Relaxed structures from a DFT study of interstitial H in amorphous Ga-Zn oxide (Ga:Zn = 5:1)

They can include metastable forms and reference structures, such as a clean host or a free molecule. Learned potentials proposed many of the starting structures, and made any amorphous part.

A periodic cell (Ga60HO102Zn12, charge -1), relaxed in r2SCAN:
175
Lattice="12.8622 0 0 0 12.8622 0 0 0 12.8622" pbc="T T T"
Ga 4.415 1.569 0.024
O 2.672 2.147 0.121
O 12.248 6.493 0.056
O 9.617 8.288 0.099
O 10.586 1.071 0.311
O 2.11 5.698 0.371
O 6.679 8.342 0.444
Ga 2.472 9.841 0.399
O 7.828 1.147 0.548
O 0.93 8.777 0.489
O 7.988 5.602 0.553
O 4.944 5.947 0.618
Ga 8.185 7.354 0.913
O 3.756 8.623 0.984
Ga 9.922 9.934 1.008
O 0.476 0.274 1.121
O 5.67 11.07 1.065
O 2.737 11.48 1.141
O 10.496 4.698 1.406
O 0.369 3.937 1.495
Ga 3.488 5.54 1.612
Ga 12.193 5.477 1.653
Ga 11.636 0.654 1.76
O 4.636 1.039 1.819
Ga 6.661 9.707 1.79
O 8.351 10.512 1.792
Ga 7.474 1.783 2.218
Zn 0.003 8.502 2.229
O 11.056 9.325 2.32
Zn 4.492 11.995 2.331
O 3.281 3.829 2.402
Ga 1.662 12.373 2.397
O 6.186 3.106 2.492
O 10.836 12.075 2.474
O 8.432 7.827 2.658
Ga 1.488 3.269 2.759
Ga 10.325 3.458 2.776
Ga 4.512 2.517 2.895
O 8.554 3.159 2.928
Zn 3.985 8.358 2.95
H 1.554 8.71 2.915
O 12.638 6.657 2.986
O 11.394 1.983 3.051
Zn 9.007 11.845 3.098
O 3.228 6.515 3.151
O 5.884 8.784 3.168
O 0.624 11.111 3.206
O 1.646 1.547 3.275
O 5.954 5.892 3.26
O 7.706 0.364 3.361
Ga 7.175 4.411 3.524
Ga 11.689 10.856 3.709
O 2.997 12.268 3.743
Ga 9.572 8.751 3.87
Ga 6.973 7.42 4.001
O 5.526 11.584 4.069
O 1.133 4.356 4.261
O 10.819 4.389 4.298
O 3.294 9.556 4.284
Ga 1.453 9.741 4.309
O 9.905 10.54 4.341
O 8.156 5.72 4.4
Ga 2.134 5.919 4.496
O 12.492 9.259 4.558
Ga 2.756 0.942 4.659
O 4.241 2.032 4.7
O 10.526 7.42 4.763
Ga 6.822 12.561 4.842
Zn 11.297 1.29 4.933
Ga 5.087 5.576 4.899
Ga 12.387 7.416 4.892
O 8.069 8.568 5.04
O 6.067 4.011 5.052
Ga 9.794 5.775 5.069
O 11.97 12.301 5.149
Ga 12.411 4.228 5.24
Ga 4.463 10.593 5.18
O 1.418 7.396 5.273
O 5.68 7.12 5.623
O 9.628 0.73 5.689
O 3.44 5.239 5.674
O 7.849 11.475 5.916
Ga 5.559 2.602 6.049
Zn 9.93 11.679 6.047
O 6.531 1.015 6.136
O 12.4 2.61 6.078
O 12.338 5.822 6.057
O 1.732 0.846 6.185
Ga 7.372 9.732 6.238
O 1.338 10.565 6.157
Ga 0.551 12.245 6.255
O 5.555 9.625 6.368
O 3.828 11.554 6.658
Ga 8.316 1.281 6.811
O 7.973 3.055 6.917
O 9.928 5.526 6.909
O 3.097 8.596 7.037
Ga 4.838 7.932 7.076
Ga 0.985 2.251 7.168
Ga 1.474 7.692 7.183
O 12.471 8.025 7.181
O 10.643 10.325 7.207
Ga 3.439 4.916 7.531
O 4.789 3.307 7.57
Ga 11.384 6.571 7.634
Zn 12.485 10.028 7.609
Ga 2.593 10.314 7.613
O 2.111 3.58 7.839
Ga 9.071 4.16 7.751
O 7.882 9.099 7.91
O 0.088 12.065 8.004
O 1.985 6.197 8.132
O 4.713 6.179 8.135
Ga 4.982 11.722 8.118
O 8.829 0.441 8.392
Ga 9.633 9.398 8.353
O 10.094 7.627 8.742
O 1.216 9.399 8.681
O 4.6 0.505 8.754
O 6.591 11.204 8.77
O 0.712 1.726 8.916
O 10.198 3.189 8.87
O 5.128 8.574 8.882
O 8.174 5.218 9.012
Ga 4.923 2.258 9.103
O 12.131 5.662 9.075
O 3.589 10.862 9.149
Ga 6.71 9.432 9.438
Ga 9.854 1.489 9.47
Ga 1.891 2.955 9.674
Ga 1.012 5.957 9.661
Zn 8.067 12.036 9.711
Ga 0.16 12.833 9.687
O 6.611 2.471 9.845
Ga 5.368 6.824 9.816
Ga 8.766 6.829 9.751
O 9.446 10.479 9.861
Ga 7.073 4.232 10.081
Zn 11.093 4.494 10.076
O 7.227 7.712 10.164
Zn 3.454 0.086 10.302
O 11.375 0.805 10.306
O 3.501 2.375 10.253
Ga 3.986 9.45 10.392
Ga 0.744 9.405 10.508
O 12.581 11.089 10.475
O 1.404 4.451 10.622
O 5.779 5.285 10.744
O 1.122 7.428 10.772
O 1.64 0.03 10.906
O 8.887 1.229 11.046
O 5.617 10.08 11.046
Ga 10.905 10.551 10.972
O 4.3 7.674 11.13
O 11.717 8.854 11.101
O 9.865 6.148 11.189
O 2.414 9.828 11.375
O 7.634 11.943 11.64
O 10.768 3.686 11.725
O 8.03 3.804 11.652
O 4.74 0.074 11.818
Ga 11.406 1.983 11.809
Ga 7.313 2.06 11.755
O 0.309 2.307 11.91
Ga 10.962 7.457 11.981
Ga 5.924 11.53 12.162
Ga 1.383 0.932 12.484
O 5.745 2.774 12.515
Ga 9.076 12.833 12.512
Zn 1.427 3.866 12.576
Ga 9.425 4.715 12.57
Ga 1.17 7.117 12.586
O 10.223 11.238 12.563
Zn 6.214 4.716 12.727
Ga 4.994 7.69 12.842

A periodic cell (Ga60HO102Zn12, charge -1), relaxed in HSE06:
175
Lattice="12.8622 0 0 0 12.8622 0 0 0 12.8622" pbc="T T T"
Ga 4.416 1.571 0.021
O 2.676 2.149 0.091
O 12.242 6.5 0.052
O 9.627 8.291 0.108
O 10.602 1.048 0.308
O 2.13 5.701 0.339
O 6.689 8.341 0.444
Ga 2.484 9.813 0.39
O 8.001 5.614 0.543
O 0.949 8.755 0.487
O 7.85 1.163 0.561
O 4.956 5.95 0.626
Ga 8.195 7.359 0.914
O 3.779 8.623 0.981
Ga 9.918 9.935 1.012
O 0.489 0.27 1.138
O 5.685 11.075 1.062
O 2.74 11.443 1.136
O 10.497 4.685 1.401
O 0.384 3.979 1.504
Ga 3.486 5.548 1.599
Ga 12.177 5.485 1.643
Ga 11.641 0.65 1.766
O 4.618 1.05 1.813
Ga 6.659 9.704 1.784
O 8.351 10.496 1.804
Ga 7.487 1.78 2.233
Zn 0 8.521 2.21
O 11.051 9.333 2.323
Zn 4.491 12.005 2.327
O 3.288 3.842 2.393
Ga 1.652 12.308 2.374
O 6.193 3.086 2.525
O 10.846 12.072 2.481
O 8.436 7.817 2.66
Ga 1.492 3.316 2.77
Ga 10.323 3.462 2.781
Ga 4.507 2.522 2.887
O 8.556 3.159 2.939
H 1.552 8.685 2.931
O 11.37 1.977 3.046
O 12.602 6.676 2.966
Zn 3.984 8.366 2.952
O 3.209 6.531 3.122
Zn 9.014 11.837 3.098
O 5.89 8.776 3.16
O 0.617 11.064 3.193
O 1.608 1.611 3.296
O 5.955 5.879 3.298
O 7.705 0.352 3.364
Ga 7.179 4.396 3.548
Ga 11.688 10.848 3.717
O 2.964 12.305 3.712
Ga 9.568 8.748 3.872
Ga 6.979 7.414 3.995
O 5.492 11.606 4.088
O 1.137 4.403 4.266
O 10.829 4.399 4.294
O 3.285 9.573 4.281
Ga 1.442 9.719 4.326
O 9.909 10.533 4.344
O 8.162 5.712 4.405
Ga 2.171 5.935 4.497
Ga 2.716 0.974 4.63
O 12.485 9.247 4.577
O 4.226 2.035 4.688
O 10.517 7.42 4.76
Ga 12.381 7.395 4.833
Ga 6.816 12.555 4.841
Zn 11.306 1.286 4.937
Ga 5.137 5.563 4.955
O 8.062 8.567 5.032
O 6.089 3.993 5.082
Ga 9.797 5.776 5.074
O 11.993 12.3 5.14
Ga 12.418 4.247 5.239
Ga 4.454 10.591 5.196
O 1.41 7.389 5.267
O 9.64 0.717 5.705
O 3.464 5.251 5.674
O 5.704 7.116 5.658
O 7.838 11.459 5.9
Ga 5.533 2.577 6.037
O 12.32 5.846 6.041
Zn 9.925 11.665 6.05
O 6.541 1.018 6.124
O 12.414 2.63 6.07
O 1.728 0.848 6.177
Ga 7.362 9.72 6.233
O 1.336 10.561 6.165
Ga 0.56 12.242 6.261
O 5.548 9.613 6.36
O 3.822 11.531 6.68
Ga 8.323 1.282 6.808
O 8.004 3.051 6.915
O 9.933 5.526 6.911
O 3.085 8.58 7.043
Ga 4.83 7.929 7.083
Ga 0.985 2.248 7.163
Ga 1.464 7.671 7.167
O 12.486 8.021 7.233
O 10.643 10.331 7.228
Ga 3.436 4.915 7.529
O 4.787 3.288 7.562
Ga 11.384 6.58 7.634
Zn 12.49 10.026 7.605
Ga 2.588 10.297 7.626
O 2.119 3.575 7.822
Ga 9.082 4.159 7.751
O 7.884 9.107 7.904
O 0.087 12.079 8.004
O 1.978 6.184 8.123
O 4.702 6.171 8.145
Ga 4.967 11.712 8.14
O 8.817 0.454 8.402
Ga 9.629 9.398 8.359
O 10.083 7.628 8.738
O 1.217 9.425 8.695
O 4.607 0.497 8.766
O 6.582 11.189 8.762
O 0.721 1.734 8.91
O 10.204 3.183 8.863
O 5.124 8.565 8.881
O 8.185 5.206 9.019
Ga 4.935 2.25 9.096
O 12.126 5.661 9.069
O 3.59 10.845 9.157
Ga 6.704 9.421 9.425
Ga 9.851 1.491 9.471
Ga 1.903 2.962 9.65
Ga 1.003 5.955 9.651
Ga 8.765 6.822 9.745
Zn 8.058 12.026 9.697
Ga 0.154 12.839 9.686
Ga 5.369 6.819 9.816
O 6.609 2.475 9.853
O 9.447 10.476 9.865
Ga 7.077 4.228 10.082
Zn 11.099 4.476 10.063
O 7.225 7.704 10.141
O 3.506 2.377 10.229
Zn 3.446 0.117 10.316
O 11.381 0.827 10.299
Ga 3.995 9.448 10.4
Ga 0.743 9.415 10.507
O 12.573 11.097 10.482
O 1.394 4.442 10.601
O 5.788 5.284 10.737
O 1.11 7.422 10.761
O 1.624 0.05 10.91
O 5.625 10.084 11.042
Ga 10.903 10.554 10.976
O 8.908 1.258 11.061
O 4.32 7.678 11.134
O 11.72 8.864 11.111
O 9.863 6.162 11.189
O 2.416 9.809 11.373
O 7.617 11.996 11.628
O 10.756 3.688 11.717
O 8.023 3.813 11.657
O 4.728 0.069 11.83
Ga 11.389 1.986 11.813
Ga 7.325 2.067 11.767
O 0.284 2.313 11.956
Ga 10.96 7.465 11.976
Ga 5.923 11.535 12.157
Ga 1.37 0.945 12.491
O 5.754 2.766 12.521
Ga 9.077 12.844 12.508
Zn 1.433 3.866 12.568
Ga 9.426 4.724 12.561
Ga 1.164 7.105 12.568
O 10.197 11.232 12.559
Zn 6.218 4.719 12.716
Ga 5.008 7.685 12.844

A periodic cell (Ga60HO102Zn12, charge +1), relaxed in r2SCAN:
175
Lattice="12.8622 0 0 0 12.8622 0 0 0 12.8622" pbc="T T T"
Ga 4.393 1.566 0.051
O 2.658 2.174 0.135
O 12.241 6.541 0.094
Ga 5.064 7.694 0.114
O 9.614 8.324 0.099
O 10.544 1.129 0.292
O 2.172 5.732 0.327
O 7.789 1.135 0.538
O 6.73 8.35 0.46
Ga 2.528 9.887 0.507
O 7.999 5.607 0.564
O 4.963 5.936 0.628
O 1.061 8.753 0.787
Ga 8.235 7.347 0.936
O 3.822 8.657 1.038
Ga 9.87 9.98 1
O 5.689 11.042 1.048
O 0.444 0.337 1.095
O 2.798 11.533 1.259
O 10.508 4.705 1.397
O 0.404 3.954 1.48
Ga 3.495 5.503 1.613
Ga 11.592 0.69 1.728
Ga 12.198 5.472 1.672
Ga 6.678 9.708 1.821
O 4.564 1.013 1.853
O 8.339 10.529 1.861
Ga 7.46 1.776 2.212
Zn 12.742 8.524 2.303
O 10.968 9.353 2.336
Zn 4.513 11.972 2.275
O 3.284 3.816 2.436
O 10.78 12.119 2.448
Ga 1.616 12.47 2.401
O 6.165 3.081 2.515
Ga 1.492 3.218 2.732
O 8.442 7.825 2.676
Ga 10.314 3.476 2.773
Ga 4.497 2.488 2.94
O 8.548 3.148 2.921
O 0.571 11.018 2.891
O 11.412 2.014 3.038
O 12.715 6.654 2.977
Zn 4.04 8.273 3.015
O 3.179 6.512 3.111
O 1.756 1.483 3.227
O 5.902 8.797 3.213
Zn 8.989 11.869 3.173
O 5.953 5.88 3.293
O 7.632 0.349 3.359
Ga 7.182 4.389 3.54
Ga 11.688 10.894 3.607
Ga 9.595 8.768 3.867
Ga 7.008 7.394 4.015
O 2.598 12.082 4.046
O 5.33 11.672 4.071
O 3.192 9.514 4.222
O 1.132 4.265 4.263
O 10.824 4.437 4.27
O 12.777 9.181 4.281
O 8.171 5.717 4.411
Ga 1.515 10.238 4.377
O 9.979 10.548 4.373
Ga 2.171 5.804 4.473
O 4.224 1.941 4.731
O 10.612 7.464 4.743
Ga 2.712 0.887 4.756
Ga 6.717 12.569 4.824
Zn 11.291 1.278 4.899
Ga 12.486 7.408 4.904
Ga 5.14 5.551 4.962
O 12.103 12.328 5.007
O 6.077 3.966 5.064
Ga 9.823 5.832 5.06
O 8.108 8.54 5.06
Ga 12.393 4.222 5.231
Ga 4.386 10.548 5.17
O 1.486 7.255 5.282
O 5.674 7.136 5.634
O 9.638 0.676 5.659
O 3.475 5.18 5.673
O 7.786 11.44 5.809
Ga 5.53 2.575 6.068
O 12.345 2.614 6.088
O 12.344 5.806 6.076
Zn 9.872 11.651 6.057
O 6.524 1.002 6.157
Ga 7.34 9.707 6.205
O 1.244 10.645 6.236
O 1.697 0.914 6.281
O 5.517 9.617 6.343
Ga 0.48 12.354 6.337
O 3.783 11.524 6.663
Ga 8.333 1.285 6.776
O 8.018 3.059 6.878
O 9.925 5.582 6.908
O 3.06 8.642 7.035
Ga 1.501 7.633 7.121
Ga 4.796 7.95 7.071
O 12.515 8.057 7.099
Ga 0.921 2.329 7.21
O 10.629 10.307 7.181
Ga 3.438 4.91 7.536
O 4.776 3.337 7.576
Ga 11.401 6.61 7.619
Ga 9.082 4.186 7.724
Zn 12.461 10.049 7.656
Ga 2.543 10.335 7.655
O 2.08 3.627 7.868
O 7.839 9.154 7.91
O 12.791 12.13 8.038
O 4.734 6.205 8.092
Ga 4.944 11.78 8.106
O 2.035 6.245 8.2
Ga 9.602 9.422 8.348
O 8.835 0.447 8.365
O 4.551 0.558 8.72
O 10.095 7.665 8.734
O 1.182 9.469 8.745
O 6.523 11.24 8.82
O 10.199 3.219 8.862
O 5.048 8.592 8.944
O 0.66 1.787 8.953
O 8.166 5.233 9.001
Ga 4.899 2.298 9.114
O 12.141 5.77 9.115
O 3.542 10.94 9.169
Ga 6.67 9.463 9.431
Ga 9.831 1.517 9.458
Ga 0.117 0.027 9.715
Ga 1.861 2.996 9.7
Ga 1.02 6.028 9.711
Ga 5.472 6.811 9.721
Ga 8.779 6.837 9.734
Zn 8.061 12.068 9.7
O 6.585 2.491 9.848
O 9.449 10.492 9.861
Zn 11.116 4.519 10.041
Ga 7.077 4.241 10.078
O 7.204 7.715 10.111
Zn 3.435 0.176 10.307
O 11.334 0.835 10.327
O 3.475 2.397 10.265
Ga 3.947 9.58 10.389
O 12.575 11.142 10.53
O 1.421 4.51 10.639
Ga 0.742 9.478 10.558
O 5.767 5.307 10.722
O 1.622 0.06 10.909
O 1.254 7.474 10.876
O 8.826 1.227 11.013
Ga 10.899 10.578 10.983
O 5.586 10.017 11.102
O 9.851 6.189 11.192
O 4.263 7.619 11.19
O 11.77 8.889 11.172
H 3.426 7.123 11.258
O 2.423 9.836 11.474
O 7.629 11.913 11.627
O 10.754 3.727 11.692
O 7.999 3.817 11.667
O 4.723 0.071 11.831
Ga 11.396 2.03 11.803
Ga 7.276 2.065 11.751
O 0.301 2.368 11.871
Ga 10.953 7.481 11.987
Ga 5.926 11.533 12.156
Ga 1.355 0.992 12.464
O 5.717 2.774 12.533
Ga 9.053 12.857 12.493
Zn 1.436 3.907 12.567
Ga 9.423 4.727 12.561
O 10.201 11.27 12.566
Zn 6.238 4.7 12.738
Ga 1.143 7.162 12.707

A periodic cell (Ga60HO102Zn12, charge +1), relaxed in HSE06:
175
Lattice="12.8622 0 0 0 12.8622 0 0 0 12.8622" pbc="T T T"
Ga 4.39 1.567 0.051
O 2.657 2.172 0.111
O 12.238 6.549 0.091
Ga 5.068 7.69 0.123
O 9.622 8.329 0.108
O 10.555 1.111 0.289
O 2.18 5.738 0.307
O 7.806 1.152 0.55
O 6.734 8.345 0.46
Ga 2.533 9.877 0.509
O 8.014 5.62 0.555
O 4.965 5.936 0.637
O 1.073 8.741 0.784
Ga 8.243 7.353 0.936
O 3.834 8.662 1.039
Ga 9.867 9.983 1.004
O 5.707 11.044 1.04
O 0.451 0.332 1.108
O 2.798 11.511 1.279
O 10.516 4.69 1.386
O 0.421 3.977 1.488
Ga 3.487 5.503 1.602
Ga 11.595 0.686 1.729
Ga 12.192 5.474 1.661
Ga 6.678 9.701 1.815
O 4.546 1.018 1.85
O 8.339 10.51 1.873
Ga 7.474 1.774 2.227
Zn 12.739 8.537 2.293
O 10.968 9.364 2.335
Zn 4.527 11.974 2.265
O 3.288 3.817 2.426
Ga 1.617 12.456 2.405
O 10.785 12.119 2.453
O 6.172 3.06 2.552
Ga 1.498 3.228 2.732
O 8.452 7.815 2.677
Ga 10.314 3.479 2.773
Ga 4.494 2.487 2.936
O 8.551 3.153 2.926
O 0.57 11.011 2.903
O 11.395 2.009 3.034
O 12.69 6.662 2.961
Zn 4.036 8.278 3.021
O 3.172 6.513 3.094
O 1.756 1.495 3.221
O 5.909 8.78 3.199
Zn 8.992 11.856 3.171
O 5.963 5.87 3.324
O 7.637 0.341 3.362
Ga 7.188 4.379 3.565
Ga 11.688 10.897 3.609
Ga 9.597 8.766 3.867
Ga 7.019 7.388 4.008
O 5.317 11.683 4.083
O 2.579 12.093 4.057
O 3.19 9.525 4.229
O 1.141 4.274 4.261
O 10.833 4.443 4.262
O 12.787 9.169 4.277
O 8.181 5.712 4.417
Ga 1.51 10.236 4.387
O 9.988 10.54 4.375
Ga 2.201 5.794 4.468
Ga 2.697 0.901 4.748
O 4.214 1.947 4.726
O 10.612 7.464 4.74
Ga 6.719 12.565 4.824
Zn 11.29 1.273 4.904
Ga 12.488 7.388 4.86
Ga 5.178 5.547 5.001
O 8.103 8.543 5.049
O 12.112 12.328 5.01
O 6.096 3.961 5.091
Ga 9.832 5.833 5.062
Ga 12.4 4.231 5.223
Ga 4.376 10.559 5.181
O 1.482 7.229 5.269
O 9.641 0.668 5.676
O 3.497 5.182 5.672
O 5.689 7.135 5.662
O 7.778 11.425 5.796
O 6.532 1.006 6.143
Ga 5.517 2.562 6.06
O 12.354 2.628 6.081
O 12.331 5.816 6.058
Zn 9.864 11.638 6.059
Ga 7.327 9.697 6.198
O 1.242 10.645 6.241
O 1.689 0.921 6.273
O 5.507 9.61 6.335
Ga 0.487 12.353 6.339
O 3.775 11.506 6.684
Ga 8.335 1.287 6.776
O 8.038 3.056 6.88
O 9.932 5.58 6.907
O 3.044 8.625 7.044
Ga 1.495 7.603 7.097
Ga 4.785 7.949 7.076
O 12.53 8.049 7.12
Ga 0.917 2.329 7.208
O 10.628 10.313 7.205
Ga 3.441 4.905 7.533
O 4.775 3.321 7.572
Ga 11.404 6.616 7.614
Zn 12.464 10.045 7.649
Ga 9.088 4.188 7.722
Ga 2.533 10.317 7.666
O 2.088 3.622 7.851
O 7.838 9.16 7.902
O 12.798 12.145 8.037
O 4.723 6.2 8.1
Ga 4.925 11.769 8.127
O 2.028 6.229 8.19
O 8.817 0.462 8.377
Ga 9.596 9.42 8.352
O 4.559 0.549 8.737
O 10.086 7.665 8.727
O 10.204 3.213 8.848
O 1.173 9.497 8.761
O 6.512 11.222 8.807
O 0.663 1.801 8.95
O 5.039 8.582 8.947
O 8.176 5.223 9.007
Ga 4.908 2.29 9.109
O 12.141 5.774 9.108
O 3.538 10.922 9.175
Ga 6.661 9.451 9.415
Ga 9.824 1.523 9.459
Ga 0.108 0.035 9.713
Ga 1.872 3.005 9.678
Ga 1.018 6.031 9.704
Ga 5.471 6.808 9.718
Ga 8.78 6.832 9.729
Zn 8.05 12.055 9.681
O 6.581 2.499 9.859
O 9.445 10.486 9.865
Zn 11.133 4.496 10.019
Ga 7.078 4.241 10.08
O 7.202 7.708 10.086
O 3.478 2.404 10.245
Zn 3.425 0.201 10.322
O 11.334 0.857 10.318
Ga 3.95 9.58 10.4
O 12.562 11.153 10.54
O 1.407 4.502 10.621
Ga 0.737 9.496 10.563
O 5.773 5.311 10.716
O 1.605 0.08 10.91
O 1.245 7.472 10.869
O 8.846 1.265 11.031
Ga 10.891 10.582 10.988
O 5.59 10.024 11.093
O 9.848 6.209 11.194
O 4.273 7.62 11.199
O 11.77 8.901 11.18
H 3.441 7.126 11.269
O 2.423 9.827 11.48
O 7.61 11.97 11.609
O 10.739 3.731 11.676
O 7.988 3.831 11.674
O 4.707 0.065 11.845
Ga 11.375 2.034 11.804
Ga 7.285 2.076 11.764
O 0.273 2.371 11.91
Ga 10.953 7.491 11.986
Ga 5.924 11.539 12.148
Ga 9.051 0.011 12.487
Ga 1.338 1 12.469
O 5.722 2.767 12.543
Ga 9.425 4.739 12.548
Zn 1.437 3.905 12.557
O 10.171 11.268 12.561
Zn 6.24 4.706 12.73
Ga 1.14 7.159 12.694

A periodic cell (Ga60HO102Zn12, charge +1), relaxed in r2SCAN:
175
Lattice="12.8622 0 0 0 12.8622 0 0 0 12.8622" pbc="T T T"
Ga 4.427 1.606 0.109
O 2.662 2.135 0.1
Ga 4.982 7.666 0.052
O 9.536 8.261 0.129
O 10.563 1.139 0.207
O 2.002 5.736 0.355
O 6.659 8.29 0.535
O 7.794 1.15 0.561
O 7.973 5.552 0.592
Ga 2.59 9.861 0.631
O 4.881 5.928 0.655
O 1.124 8.722 0.708
Ga 8.169 7.302 0.972
Ga 9.814 9.928 0.96
O 0.431 0.3 1.091
O 3.879 8.662 1.144
O 5.693 11.026 1.072
O 2.811 11.553 1.326
O 0.363 3.854 1.395
O 10.525 4.768 1.403
Ga 12.272 5.477 1.49
Ga 3.379 5.506 1.56
Ga 11.567 0.712 1.681
O 4.557 1.043 1.893
Ga 6.636 9.656 1.85
O 8.313 10.472 1.878
Zn 12.731 8.568 2.135
Ga 7.474 1.791 2.237
O 10.966 9.359 2.293
Zn 4.543 11.998 2.262
O 3.223 3.797 2.415
Ga 1.557 12.411 2.435
O 6.169 3.089 2.522
O 10.771 12.164 2.453
Ga 1.438 3.164 2.696
O 8.407 7.794 2.713
Ga 10.334 3.535 2.773
O 12.735 6.669 2.831
O 0.564 10.88 2.801
O 8.565 3.172 2.923
O 11.413 2.042 2.999
Ga 4.489 2.531 2.965
O 3.238 6.441 3.141
Zn 4.066 8.22 3.075
Zn 8.97 11.854 3.123
O 1.723 1.436 3.225
O 5.986 5.915 3.287
O 5.898 8.85 3.333
O 7.619 0.335 3.353
Ga 7.187 4.404 3.547
Ga 11.672 10.864 3.54
Ga 9.562 8.769 3.863
Ga 7.002 7.394 4.069
O 5.238 11.733 4.104
O 2.418 12.015 4.141
O 1.067 4.245 4.215
O 10.812 4.447 4.309
O 12.744 9.166 4.325
O 3.174 9.464 4.288
O 9.963 10.545 4.326
Ga 2.18 5.717 4.441
Ga 1.486 10.181 4.395
O 8.142 5.699 4.492
Ga 12.489 7.322 4.634
Ga 2.684 0.846 4.749
O 4.173 1.925 4.731
O 10.621 7.455 4.662
Zn 11.3 1.24 4.83
Ga 6.701 12.55 4.815
Ga 5.082 5.555 4.901
O 12.17 12.309 4.892
O 5.995 3.958 4.998
Ga 9.812 5.861 5.067
O 8.125 8.507 5.118
O 1.483 7.229 5.153
Ga 4.42 10.488 5.172
Ga 12.372 4.25 5.274
O 9.675 0.636 5.645
O 3.45 5.127 5.677
O 5.614 7.097 5.665
O 7.752 11.4 5.786
Ga 5.511 2.565 6.023
O 12.365 5.904 6.033
Zn 9.824 11.601 6.029
O 6.546 1.032 6.094
O 12.357 2.62 6.095
O 1.689 0.848 6.294
Ga 7.334 9.673 6.256
O 1.212 10.573 6.344
Ga 0.466 12.303 6.282
O 5.505 9.559 6.367
Ga 8.353 1.344 6.688
O 8.07 3.129 6.707
O 3.797 11.459 6.687
O 9.953 5.649 6.906
Ga 1.499 7.412 6.981
O 10.599 10.188 7.062
Ga 0.949 2.296 7.175
Ga 4.79 7.877 7.151
O 2.982 8.525 7.189
O 12.693 8.046 7.473
O 4.809 3.321 7.55
Ga 3.465 4.852 7.552
Zn 12.425 9.993 7.586
Ga 2.604 10.273 7.641
Ga 8.959 4.321 7.666
Ga 11.431 6.642 7.665
O 2.155 3.475 7.886
O 7.872 9.126 7.946
O 12.535 12.118 7.911
O 1.989 6.035 8.067
Ga 4.957 11.709 8.145
O 4.694 6.169 8.198
O 8.704 0.563 8.329
Ga 9.63 9.438 8.371
O 4.637 0.521 8.72
O 10.117 7.678 8.773
O 6.579 11.225 8.772
O 0.702 1.663 8.916
O 9.95 3.404 8.937
O 8.008 5.356 8.913
O 5.112 8.582 8.919
O 12.16 5.626 9.033
Ga 4.941 2.287 9.075
O 1.108 9.859 9.113
O 3.543 10.828 9.201
Ga 12.514 0.22 9.442
Ga 9.508 1.725 9.463
H 1.069 8.941 9.495
Ga 6.703 9.462 9.466
Ga 1.872 2.894 9.714
Ga 1.035 5.931 9.653
Ga 8.733 6.884 9.721
Zn 8.06 12.099 9.71
O 6.585 2.565 9.843
O 9.557 10.659 9.766
Ga 5.373 6.845 9.874
Ga 7.09 4.31 10.103
Zn 11.004 4.62 10.08
O 11.107 1.124 10.172
O 7.222 7.77 10.213
O 3.512 2.324 10.25
Zn 3.664 0.243 10.392
Ga 4.032 9.443 10.473
O 1.423 4.409 10.61
O 1.266 7.42 10.65
Ga 1.31 10.933 10.701
O 12.445 11.634 10.685
O 5.806 5.337 10.829
O 8.643 1.155 10.994
Ga 10.898 10.607 11.023
O 1.914 12.667 11.048
O 5.647 10.111 11.053
O 9.824 6.175 11.157
O 4.3 7.702 11.203
O 11.655 8.988 11.221
O 8.094 3.79 11.611
O 2.584 9.975 11.611
O 0.371 2.178 11.702
O 7.721 11.78 11.675
Ga 7.231 2.106 11.79
Ga 11.427 2.083 11.755
O 10.864 3.798 11.765
O 4.932 0.166 11.889
Ga 10.901 7.539 11.935
Ga 6.006 11.521 12.197
Ga 1.163 7.228 12.447
Ga 1.402 0.887 12.479
Zn 1.444 3.859 12.517
Ga 9.037 12.851 12.504
O 5.715 2.845 12.574
Ga 9.433 4.738 12.575
O 10.204 11.285 12.618
Zn 6.204 4.756 12.784
O 12.244 6.592 12.834
